Relaxed point defects in BiScTe3 (R3m)

Each is one defect in a periodic cell, named by the atoms that it adds and removes. Nearby atoms may have rearranged, and its site needn't be the most stable one. Unless it was free, the lattice is the bulk crystal's, which may come from another functional.

One Te vacancy (Bi12Sc12Te35), relaxed in r2SCAN+rVV10:
59
Lattice="12.7452 0 0 2.1242 8.5849 10.3207 -19.1179 -6.1321 10.3207" pbc="T T T"
Bi -0.002 0.003 0.062
Bi 4.269 0.028 0.074
Bi 8.479 0.038 0.07
Te -4.252 -2.46 4.849
Te -0.003 -2.466 4.84
Te 2.137 1.24 4.848
Te 4.253 -2.456 4.852
Te -2.142 1.246 4.85
Te 6.374 1.252 4.869
Sc -10.618 -3.689 6.345
Sc -2.127 -3.706 6.34
Sc -4.258 -0.005 6.346
Sc 0 0.001 6.321
Sc 4.261 0 6.346
Sc -6.369 -3.686 6.366
Sc 2.133 3.692 6.351
Sc 6.374 3.674 6.413
Sc 10.613 3.697 6.359
Te -6.372 -1.227 8.127
Te -2.127 -1.235 8.091
Te 2.124 -1.229 8.094
Te -0.005 2.455 8.11
Te -12.748 -4.845 8.176
Te -4.213 2.423 8.191
Te 4.214 2.417 8.188
Te 2.127 6.124 8.154
Te 6.379 6.121 8.19
Te 10.612 6.148 8.163
Bi -8.503 -2.442 10.372
Bi -4.242 -2.448 10.37
Bi -12.747 -2.225 10.354
Bi -1.961 1.11 10.357
Bi 1.969 1.131 10.355
Bi -6.373 1.22 10.39
Bi -0.004 4.895 10.39
Bi 4.235 4.882 10.4
Bi 8.518 4.869 10.405
Te -6.376 -3.667 12.114
Te -14.816 -3.593 12.081
Te -10.679 -3.584 12.083
Te -8.576 0.008 12.083
Te -4.17 0.003 12.08
Te -2.08 3.574 12.096
Te 2.081 3.59 12.093
Te -6.375 3.659 12.134
Te -0.014 7.365 12.117
Te 4.248 7.36 12.117
Te 8.503 7.355 12.126
Te -14.843 -1.228 15.21
Te -10.645 -1.214 15.219
Te -6.375 -1.215 15.186
Te -8.506 2.439 15.192
Te -4.245 2.442 15.19
Te 0.002 2.423 15.19
Sc -10.622 1.236 16.721
Sc -6.37 1.23 16.7
Sc -2.124 1.222 16.706
Te -6.375 3.679 18.458
Te -2.12 3.672 18.462

Sb in place of one Te atom (Bi10SbSc10Te29, charge +1), relaxed in r2SCAN+rVV10:
50
Lattice="10.621 -3.6792 0 -4.2484 2.4528 -10.3207 0 14.7169 0" pbc="T T T"
Bi -0.001 2.41 -10.319
Bi 4.206 2.49 -10.275
Bi 2.1 6.124 -10.304
Bi 0.009 9.772 -10.286
Bi -2.109 13.456 -10.251
Bi 6.343 6.19 -10.207
Bi 4.284 9.81 -10.187
Bi 2.199 13.429 -10.197
Te 6.303 1.193 -8.592
Te -0.068 4.872 -8.586
Te -2.153 8.48 -8.56
Te -2.15 15.936 -8.575
Te 2.033 1.232 -8.503
Te 4.189 4.921 -8.502
Te 2.087 8.526 -8.519
Te 0.001 12.204 -8.498
Te 4.285 12.234 -8.47
Te 6.396 8.579 -8.423
Te 6.352 3.744 -5.554
Te -2.205 3.779 -5.558
Te 4.265 -0.04 -5.54
Te 2.084 3.776 -5.525
Te -0.011 7.369 -5.502
Te 4.289 7.364 -5.497
Te 2.169 10.923 -5.528
Te 6.487 11.024 -5.433
Te -2.077 11.111 -5.439
Te 0.302 14.911 -4.911
Sc 4.215 2.467 -4.084
Sc 6.385 -1.2 -3.99
Sc 8.428 2.545 -3.993
Sc 6.39 6.133 -3.963
Sc 2.138 6.187 -3.986
Sc 0.008 9.774 -3.956
Sc 4.307 9.75 -3.96
Sc -0.138 2.849 -3.936
Sc 2.396 13.186 -3.918
Sc 8.503 9.787 -3.819
Sb 1.894 1.088 -2.549
Te 6.29 1.253 -2.264
Te 4.223 4.882 -2.239
Te 8.484 4.911 -2.192
Te -0.06 5.05 -2.152
Te 2.142 8.568 -2.187
Te 0.047 12.169 -2.15
Te 8.447 -2.365 -2.148
Te 6.395 8.561 -2.139
Te 4.35 12.159 -2.146
Bi 0.054 0.035 -0.132
Bi 2.063 3.654 -0.029

Sb in place of one Te atom (Bi10SbSc10Te29, charge +3), relaxed in r2SCAN+rVV10:
50
Lattice="10.621 -3.6792 0 -4.2484 2.4528 -10.3207 0 14.7169 0" pbc="T T T"
Bi 4.208 2.417 -10.271
Bi -2.139 6.135 -10.28
Bi -0.038 9.783 -10.309
Bi 4.237 9.855 -10.254
Bi 0.077 2.353 -10.166
Bi 6.33 6.14 -10.243
Bi -2.162 13.426 -10.211
Bi 2.122 13.406 -10.176
Bi 6.37 13.463 -10.241
Te 4.147 4.89 -8.557
Te 2.087 8.529 -8.586
Te 6.345 1.202 -8.535
Te -0.099 4.913 -8.541
Te 6.317 8.513 -8.48
Te -2.177 8.569 -8.527
Te -0.04 12.167 -8.483
Te -2.119 15.934 -8.484
Te 2.162 1.138 -8.422
Te 4.259 12.214 -8.442
Te 1.859 3.744 -5.566
Te 6.239 3.766 -5.594
Te 4.217 7.414 -5.553
Te 0.038 7.589 -5.579
Te 4.284 -0.012 -5.474
Te 2.144 11.043 -5.523
Te -2.157 11.063 -5.498
Te 6.397 11.081 -5.49
Te 0.025 14.626 -5.516
Sb -1.045 4.007 -5.086
Sc 8.464 2.89 -4.07
Sc 6.292 6.202 -3.995
Sc 2.083 6.259 -4.029
Sc 4.236 9.799 -3.979
Sc 8.471 9.768 -3.952
Sc 0.001 9.928 -3.961
Sc 2.149 13.402 -3.966
Sc 4.3 2.421 -3.948
Sc 6.167 -1.373 -3.829
Sc 0.209 1.943 -3.663
Te 6.531 1.23 -2.462
Te -0.136 4.853 -2.466
Te 4.152 4.905 -2.286
Te 8.447 -2.481 -2.196
Te 8.429 4.996 -2.181
Te 2.083 8.605 -2.202
Te 6.347 8.584 -2.187
Te 0 12.281 -2.164
Te 2.336 1.102 -2.083
Te 4.214 12.201 -2.122
Bi 6.364 3.697 -0.032

Sb in place of one Te atom (Bi10SbSc10Te29, charge +2, atomic moments summing to 0.5 μB), relaxed in r2SCAN+rVV10:
50
Lattice="10.621 -3.6792 0 -4.2484 2.4528 -10.3207 0 14.7169 0" pbc="T T T"
Bi 0.069 2.439 -10.252
Bi -4.222 2.454 -10.271
Bi 4.295 2.468 -10.313
Bi -2.085 6.143 -10.287
Bi 2.131 6.14 -10.265
Bi -4.226 9.806 -10.277
Bi 0.013 9.807 -10.313
Bi 4.234 9.835 -10.253
Bi 2.109 13.479 -10.261
Bi -2.199 13.458 -10.235
Te 2.149 1.211 -8.529
Te 6.404 1.213 -8.535
Te -0.026 4.876 -8.502
Te 4.265 4.874 -8.545
Te 6.317 8.538 -8.488
Te -2.115 8.58 -8.537
Te 2.092 8.566 -8.523
Te -0.015 12.257 -8.531
Te 4.22 12.257 -8.511
Te -2.167 15.986 -8.513
Te 4.151 0.059 -5.552
Te 2.26 3.759 -5.56
Te 6.31 11.033 -5.55
Te -0.002 14.759 -5.559
Te 6.473 3.649 -5.51
Te 0.001 7.335 -5.489
Te 4.267 7.366 -5.531
Te -2.103 11.044 -5.547
Te 2.11 11.035 -5.528
Sb 8.473 -0.48 -4.945
Sc 8.469 9.805 -4.065
Sc 4.339 2.483 -3.994
Sc 6.381 6.149 -4.011
Sc 2.162 6.171 -3.973
Sc 0.005 9.82 -4
Sc 4.217 9.782 -3.99
Sc 2.047 13.464 -4.009
Sc 5.92 -1.341 -3.942
Sc 0.441 2.404 -3.947
Sc 8.545 2.583 -3.848
Te 8.482 -2.216 -2.576
Te 6.395 1.193 -2.253
Te 2.227 1.155 -2.156
Te 0.047 4.888 -2.231
Te 4.276 4.92 -2.221
Te 8.483 4.94 -2.188
Te 2.111 8.611 -2.199
Te 6.39 8.601 -2.239
Te -0.059 12.286 -2.236
Te 4.105 12.187 -2.141

Sb in place of one Te atom (Bi19SbSc19Te56, charge -1), relaxed in r2SCAN+rVV10:
95
Lattice="-4.2484 9.8113 -10.3207 -14.8694 3.6792 0 -4.2484 12.2641 10.3207" pbc="T T T"
Bi -19.117 13.502 -10.248
Te -17.011 12.257 -8.494
Te -12.749 12.265 -8.497
Te -8.509 12.265 -8.496
Te -8.485 7.367 -5.461
Te -4.239 7.369 -5.464
Te -14.864 11.048 -5.457
Te -10.614 11.039 -5.478
Te -6.356 11.042 -5.467
Te -16.992 14.717 -5.463
Te -12.736 14.71 -5.473
Te -8.482 14.73 -5.475
Te -19.101 18.393 -5.458
Sc -12.746 17.161 -3.952
Sc -10.605 6.146 -3.944
Sc -6.35 6.139 -3.94
Sc -16.987 9.821 -3.937
Sc -12.731 9.827 -3.948
Sc -8.479 9.831 -3.941
Sc -4.233 9.819 -3.926
Sc -14.859 13.508 -3.934
Sc -10.596 13.492 -3.949
Sc -6.361 13.49 -3.939
Sc -16.972 17.165 -3.935
Sc -8.486 17.178 -3.948
Te -8.506 4.9 -2.178
Te -4.254 4.876 -2.199
Te -14.873 8.584 -2.175
Te -10.628 8.585 -2.178
Te -6.385 8.579 -2.174
Te -16.993 12.262 -2.169
Te -12.753 12.263 -2.175
Te -8.525 12.28 -2.202
Te -19.122 15.947 -2.168
Te -6.377 15.945 -2.179
Te -14.847 15.958 -2.191
Te -10.623 15.95 -2.183
Te -16.996 19.623 -2.175
Te -12.747 19.626 -2.181
Te -8.499 19.625 -2.182
Bi -10.61 3.682 0.077
Bi -6.349 3.712 0.067
Bi -2.13 3.713 0.068
Bi -12.734 7.366 0.078
Bi -8.475 7.369 0.085
Bi -14.864 11.045 0.085
Bi -10.583 11.038 0.066
Bi -12.762 14.71 0.063
Bi -8.48 14.691 0.065
Bi -19.113 18.387 0.082
Bi -14.881 18.374 0.066
Bi -10.617 18.39 0.066
Bi -21.237 22.074 0.073
Bi -16.985 22.083 0.073
Bi -12.743 22.081 0.067
Bi -4.239 7.486 0.194
Bi -6.259 10.975 0.194
Bi -17.087 14.658 0.198
Te -14.89 6.131 1.824
Te -10.631 6.121 1.831
Te -6.39 6.126 1.849
Te -12.741 9.805 1.826
Te -8.51 9.792 1.849
Te -10.635 13.478 1.816
Te -6.381 13.489 1.845
Te -12.761 17.156 1.82
Te -8.511 17.152 1.82
Te -19.132 20.844 1.829
Te -14.885 20.835 1.819
Te -10.639 20.842 1.823
Te -16.993 9.806 1.85
Te -14.872 13.47 1.852
Te -17.017 17.172 1.851
Sb -4.255 9.805 2.049
Te -10.62 8.591 4.849
Te -6.358 8.588 4.847
Te -8.483 12.269 4.846
Te -10.62 15.948 4.841
Te -19.101 15.953 4.85
Te -6.353 15.954 4.846
Te -16.976 12.27 4.851
Te -12.731 12.264 4.853
Te -14.856 15.953 4.854
Te -16.983 19.635 4.857
Sc -14.849 11.036 6.372
Sc -10.599 11.043 6.369
Sc -6.363 11.043 6.368
Sc -16.975 14.726 6.375
Sc -12.727 14.721 6.371
Sc -8.482 14.741 6.37
Sc -19.104 18.409 6.374
Te -14.875 13.487 8.138
Te -10.627 13.483 8.136
Te -6.376 13.483 8.136
Te -16.998 17.166 8.141

One Sc vacancy (Bi12Sc11Te36, net moment 0.5 μB), relaxed in r2SCAN+rVV10:
59
Lattice="12.7452 0 0 2.1242 8.5849 10.3207 -19.1179 -6.1321 10.3207" pbc="T T T"
Bi 0.012 -0.002 0.14
Bi 4.282 0.016 0.094
Bi 8.555 -0.006 0.076
Te -2.228 1.387 4.656
Te -4.291 -2.504 4.753
Te 6.382 1.273 4.774
Te 4.184 -2.447 4.888
Te 2.211 1.269 4.88
Te -0.181 -2.089 5.366
Sc -4.204 0.028 6.173
Sc -6.376 -3.665 6.333
Sc 4.269 0.059 6.338
Sc 2.173 3.669 6.312
Sc 6.417 3.711 6.314
Sc 10.659 3.698 6.298
Sc -10.593 -3.653 6.51
Te -1.712 -1.199 7.56
Te -6.229 -1.205 8.072
Te -4.186 2.418 8.052
Te 0.042 2.508 8.111
Te 4.315 2.494 8.115
Te 6.392 6.146 8.102
Te 2.15 6.177 8.099
Te 10.634 6.169 8.099
Te 2.297 -1.22 8.247
Bi 0.05 4.84 10.17
Bi -12.69 -2.456 10.325
Bi -8.463 -2.394 10.293
Bi -6.318 1.231 10.326
Bi -2.045 1.226 10.298
Bi 2.163 1.242 10.309
Bi 8.505 4.902 10.29
Bi -4.206 -2.479 10.433
Bi 4.27 4.935 10.363
Te -2.082 3.635 11.991
Te -10.546 -3.639 12.115
Te -8.446 0.035 12.072
Te -4.192 0.024 12.092
Te 0.058 0.002 12.062
Te -6.339 3.688 12.074
Te 2.125 3.735 12.06
Te 0.021 7.341 12.117
Te 8.53 7.316 12.1
Te -14.787 -3.678 12.158
Te -6.258 -3.655 12.171
Te 4.261 7.348 12.171
Te -14.819 -1.195 15.131
Te -10.597 -1.172 15.132
Te -6.332 -1.176 15.145
Te 0.019 2.408 15.086
Te -4.246 2.466 15.145
Te -8.52 2.573 15.189
Sc -2.119 1.226 16.641
Sc -6.368 1.258 16.646
Sc -10.606 1.247 16.663
Sc -0.144 4.739 16.657
Te -10.661 3.643 18.481
Te -6.344 3.678 18.473
Te -2.152 3.666 18.45
